Relaxed surfaces of BaPd3In2 (P6/mmm)

Miller indices refer to the conventional cell with roughly a = 5.9 Å, c = 4.3 Å. A slab's termination, or an adsorbate's site, needn't be the most stable one. Unless it was free, the lattice is the bulk crystal's, which may come from another functional.

A (10-10) slab (6 Ba, 12 In and 18 Pd atoms), relaxed in r2SCAN with the first 16 atoms held:
36
Lattice="5.9986 0 0 0 8.4772 0 0 0 31.3848" pbc="T T F"
Ba 2.999 0 13.095
Pd 0 2.119 13.095
Ba 2.999 4.239 13.095
Pd 0 6.358 13.095
In 0 0 14.827
In 0 4.239 14.827
Pd 1.5 2.119 15.692
Pd 4.499 2.119 15.692
Pd 1.5 6.358 15.692
Pd 4.499 6.358 15.692
In 2.999 0 16.558
In 2.999 4.239 16.558
Ba 0 0 18.29
Pd 2.999 2.119 18.29
Ba 0 4.239 18.29
Pd 2.999 6.358 18.29
Ba 0 6.343 7.905
Pd 2.999 6.358 8.223
In 2.999 0.154 9.508
In 2.999 4.084 9.506
Pd 1.581 2.119 10.709
Pd 4.417 2.119 10.709
Pd 1.579 6.358 10.68
Pd 4.42 6.358 10.68
In 0 0.004 11.222
In 0 4.235 11.224
In 2.999 4.242 20.163
In 2.999 8.473 20.161
Pd 1.421 2.12 20.705
Pd 4.578 2.12 20.705
Pd 1.418 6.358 20.676
Pd 4.58 6.358 20.676
In 0 4.392 21.877
In 0 8.322 21.879
Pd 0 2.119 23.161
Ba 2.999 2.104 23.479

A (10-10) slab (3 Ba, 6 In and 9 Pd atoms), relaxed in r2SCAN with the first 6 atoms held:
18
Lattice="4.2386 0 0 0 5.9986 0 0 0 29.6531" pbc="T T F"
In 0 0 13.095
Pd 2.119 1.5 13.961
Pd 2.119 4.499 13.961
In 0 2.999 14.827
Ba 0 0 16.558
Pd 2.119 2.999 16.558
In 0 2.999 7.997
Pd 2.119 1.579 8.926
Pd 2.119 4.419 8.926
In 0 0 9.459
Pd 2.119 0 11.356
Ba 0 2.999 11.361
In 0 2.999 18.303
Pd 2.119 1.537 19.201
Pd 2.119 4.461 19.201
In 0 0 20.049
Pd 2.119 0 21.654
Ba 0 2.999 21.832

A (11-21) slab (10 Ba, 20 In and 30 Pd atoms), relaxed in r2SCAN with the first 14 atoms held:
60
Lattice="7.345 0 0 0.0071 14.6899 0 0 0 28.0416" pbc="T T F"
Pd 4.894 2.452 12.797
Pd 4.897 9.797 12.797
In 4.892 0.005 14.021
Pd 2.444 1.229 14.021
In 7.341 2.453 14.021
Ba 2.446 4.901 14.021
Pd 6.118 4.901 14.021
In 4.895 7.35 14.021
Pd 2.448 8.574 14.021
In 7.345 9.798 14.021
Ba 2.45 12.246 14.021
Pd 6.122 12.246 14.021
Pd 7.34 0.005 15.245
Pd 7.343 7.35 15.245
Ba 3.793 10.989 8.077
Pd 7.129 0.134 8.457
In 2.384 0.005 8.95
Ba 4.959 2.446 8.934
In 7.219 12.18 9.002
In 0.093 4.993 9.066
In 2.495 7.408 9.098
Pd 1.268 9.847 9.243
Pd 1.096 2.422 9.307
Pd 4.889 5.952 9.251
Pd 4.845 13.615 9.281
Pd 2.422 4.951 10.378
Pd 2.317 12.372 10.437
Ba 6.829 7.86 11.036
In 2.536 9.774 11.547
In 4.878 12.152 11.52
Pd 3.612 -0.001 11.597
In 2.496 2.476 11.564
Pd 0.021 3.705 11.601
In 4.921 4.866 11.618
Pd 3.588 7.268 11.639
Pd 0.051 11.108 11.614
Ba 0.017 14.687 11.576
Pd 1.304 2.535 16.402
In 7.316 4.937 16.424
Pd 4.871 6.097 16.441
Pd 1.28 9.804 16.445
Pd 4.848 13.384 16.427
In 2.356 0.029 16.494
In 2.396 7.327 16.477
Ba 4.882 9.806 16.466
In 0.021 12.34 16.521
Ba 5.408 1.943 17.005
Pd 2.582 12.121 17.605
Pd 2.47 4.852 17.663
Pd 3.796 7.38 18.735
Pd 0.003 3.851 18.791
Pd 0.054 10.877 18.76
Pd 3.631 14.645 18.799
In 2.397 2.394 18.943
In 4.799 4.81 18.975
In 5.025 12.313 19.039
Ba 7.277 7.357 19.108
In 2.508 9.797 19.092
Pd 5.108 9.669 19.585
Ba 1.106 13.504 19.964

A (20-21) slab (10 Ba, 20 In and 30 Pd atoms), relaxed in r2SCAN with the first 18 atoms held:
60
Lattice="10.3849 0 0 -3.465 11.4859 0 0 0 26.8734" pbc="T T F"
In 1.727 3.654 11.591
In -0.005 9.397 11.591
Ba 6.92 2.088 12.329
Ba 5.187 7.83 12.329
In 1.727 0.521 13.068
In -0.005 6.264 13.068
Pd 3.457 2.609 13.437
Pd 2.591 5.481 13.437
Pd 7.784 5.481 13.437
Pd 1.725 8.352 13.437
Pd 0.859 11.224 13.437
Pd 6.051 11.224 13.437
In 5.187 4.698 13.806
In 3.455 10.441 13.806
Ba -0.005 3.131 14.544
Ba -1.737 8.874 14.544
In 5.187 1.565 15.282
In 3.455 7.308 15.282
Ba 0.09 0.025 8.037
In 3.334 4.308 8.716
In 1.784 9.74 8.682
Pd 0.896 3.18 9.116
Ba 0.294 6.357 9.145
Pd -0.902 9.343 9.104
Pd 6.865 0.555 9.239
In 8.556 2.748 9.21
In 6.965 8.194 9.205
Pd 5.874 3.245 9.285
Pd 4.354 9.081 9.253
Pd 4.939 6.38 9.361
Ba 3.704 1.104 10.129
In 6.981 5.252 10.686
In 5.168 10.964 10.911
Pd -0.033 1.533 11.179
Pd -2.631 10.199 11.175
Pd -0.928 4.337 11.318
Pd 4.322 4.428 11.295
Pd -1.831 7.372 11.341
Pd 2.56 10.19 11.267
Pd 7.013 3.589 15.532
Pd 2.623 0.772 15.606
Pd 0.861 6.534 15.579
Pd 6.11 6.625 15.555
Pd 7.813 0.762 15.699
Pd 5.216 9.429 15.695
In -3.451 11.484 15.963
In 8.586 5.709 16.188
Ba 1.479 9.858 16.744
Pd 0.243 4.582 17.513
Pd 0.829 1.881 17.62
Pd -0.692 7.717 17.588
Pd -1.682 10.407 17.635
In 8.603 2.768 17.668
Ba 4.888 4.605 17.728
In 7.011 8.214 17.663
Pd 6.085 1.619 17.769
Pd 4.286 7.781 17.758
In 3.399 1.222 18.192
In 1.848 6.653 18.158
Ba 5.093 10.937 18.836

A (30-31) slab (14 Ba, 28 In and 42 Pd atoms), relaxed in r2SCAN with the first 34 atoms held:
84
Lattice="11.9972 0 0 2.9993 13.736 0 0 0 27.0212" pbc="T T F"
In 5.999 2.614 11.908
In 11.997 2.614 11.908
Pd 1.5 4.903 11.908
Pd 4.499 4.903 11.908
Pd 7.498 4.903 11.908
Pd 10.498 4.903 11.908
In 2.999 7.193 11.908
In 8.998 7.193 11.908
Ba 5.999 11.771 11.908
Ba 11.997 11.771 11.908
Pd 2.999 13.733 12.709
Pd 8.998 13.733 12.709
Ba 2.999 1.959 13.511
Ba 8.998 1.959 13.511
In 5.999 6.538 13.511
In 11.997 6.538 13.511
Pd 4.499 8.827 13.511
Pd 7.498 8.827 13.511
Pd 10.498 8.827 13.511
Pd 13.497 8.827 13.511
In 2.999 11.116 13.511
In 8.998 11.116 13.511
Pd 5.999 3.921 14.312
Pd 11.997 3.921 14.312
In 5.999 1.304 15.114
In 11.997 1.304 15.114
Ba 2.999 5.883 15.114
Ba 8.998 5.883 15.114
In 5.999 10.461 15.114
In 11.997 10.461 15.114
Pd 4.499 12.751 15.114
Pd 7.498 12.751 15.114
Pd 10.498 12.751 15.114
Pd 13.497 12.751 15.114
Pd 2.994 1.78 8.129
Ba 5.96 2.639 8.282
Ba 12.033 2.702 8.303
In 3.009 8.538 8.59
In 8.995 8.491 8.606
In 6.015 12.908 8.565
In 11.99 12.972 8.713
Pd 10.608 10.634 9.04
Pd 13.372 10.645 9.047
Pd 4.632 10.632 9.061
Pd 7.384 10.615 9.052
Pd 2.997 6.033 9.563
Pd 9.014 5.974 9.588
Ba 5.999 7.599 10.103
Ba 12.001 7.662 10.119
In 3.002 12.489 10.107
In 8.993 12.481 10.12
In 8.993 3.332 10.192
In 3.005 3.398 10.222
Pd 1.563 0.922 10.415
Pd 4.431 0.917 10.421
Pd 7.572 0.946 10.368
Pd 10.426 0.951 10.362
Pd 2.986 9.8 11.16
Pd 9.013 9.793 11.161
Pd 6.012 7.854 15.861
Pd 11.982 7.861 15.86
Pd 1.568 3.001 16.6
Pd 4.436 2.996 16.607
Pd 7.57 2.968 16.659
Pd 10.424 2.972 16.653
In 2.994 0.52 16.799
In 9.003 0.586 16.829
In 5.996 5.165 16.914
In 12.002 5.173 16.901
Ba 8.994 9.992 16.902
Ba 2.999 10.055 16.918
Pd 11.982 11.68 17.433
Pd 6.001 11.622 17.458
Pd 1.613 7.039 17.969
Pd 4.366 7.022 17.96
Pd 7.624 7.009 17.974
Pd 10.387 7.021 17.981
In 9.005 4.682 18.308
In 5.989 9.116 18.431
In 12 9.163 18.415
In 2.983 4.746 18.457
Ba 5.962 1.216 18.718
Ba 12.036 1.279 18.739
Pd 3.005 2.138 18.893
